Relaxed crystal structures

Cu2GeO4 (C2/m), relaxed in r2SCAN+U:
{"group": "C2/m", "cell": {"a": 6.352, "b": 8.09, "c": 2.953, "beta": 100.59}, "sites": [["Ge", "2a", 0, 0, 0], ["Cu", "4f", 0.25, 0.25, 0.5], ["O", "4i", 0.205, 0, 0.5586], ["O", "4g", 0, 0.2265, 0]]}

Cu2ThO4 (P42/nnm), relaxed in r2SCAN+U:
{"group": "P4_2/nnm", "origin": 1, "cell": {"a": 3.969, "c": 11.065}, "sites": [["Th", "2a", 0, 0, 0], ["Cu", "4e", 0.25, 0.25, 0.25], ["O", "8h", 0, 0.5, 0.1273]]}

Cu3Be2O5 (Pmmm), relaxed in r2SCAN+U:
{"group": "Pmmm", "cell": {"a": 2.813, "b": 2.813, "c": 23.039}, "sites": [["Cu", "1e", 0, 0.5, 0], ["Cu", "2s", 0.5, 0, 0.1142], ["Cu", "2s", 0.5, 0, 0.3071], ["Cu", "1d", 0.5, 0, 0.5], ["Be", "2r", 0, 0.5, 0.2106], ["Be", "2r", 0, 0.5, 0.4035], ["O", "2t", 0.5, 0.5, 0.0571], ["O", "2t", 0.5, 0.5, 0.1721], ["O", "2q", 0, 0, 0.2492], ["O", "2q", 0, 0, 0.3649], ["O", "2t", 0.5, 0.5, 0.4422]]}
